Relaxed surfaces of GaCl (C2/m)

Miller indices refer to the conventional cell with roughly a = 8.7 Å, b = 4.7 Å, c = 6.9 Å, beta = 112.3°. A slab's termination, or an adsorbate's site, needn't be the most stable one. Unless it was free, the lattice is the bulk crystal's, which may come from another functional.

A (001) slab (6 Cl and 6 Ga atoms), relaxed in r2SCAN+rVV10:
12
Lattice="4.6012 0 0 -2.3006 4.3759 0 0 0 27.7864" pbc="T T F"
Cl 2.301 4.355 6.918
Ga 0 1.72 8.581
Ga 2.301 2.611 8.591
Cl 2.301 4.356 10.241
Cl 2.301 1.716 12.243
Ga 2.301 3.469 13.885
Ga 0 4.345 13.902
Cl 2.301 1.722 15.543
Cl 0 3.458 17.546
Ga 2.301 0.827 19.195
Ga 0 1.719 19.206
Cl 0 3.459 20.869

A (001) slab (8 Cl and 8 Ga atoms), relaxed in r2SCAN+rVV10 with the first 6 atoms held:
16
Lattice="4.6012 0 0 -2.3006 4.3759 0 0 0 33.0633" pbc="T T F"
Ga 2.301 3.465 13.885
Ga 0 4.349 13.901
Cl 2.301 1.721 15.539
Cl 0 3.436 17.524
Ga 2.301 0.808 19.162
Ga 0 1.692 19.178
Cl 2.301 4.352 6.919
Ga 0 1.717 8.583
Ga 2.301 2.608 8.593
Cl 2.301 4.354 10.243
Cl 2.301 1.716 12.241
Cl 0 3.441 20.823
Cl 0 0.804 22.82
Ga 0 2.549 24.47
Ga 2.301 3.441 24.481
Cl 0 0.805 26.145
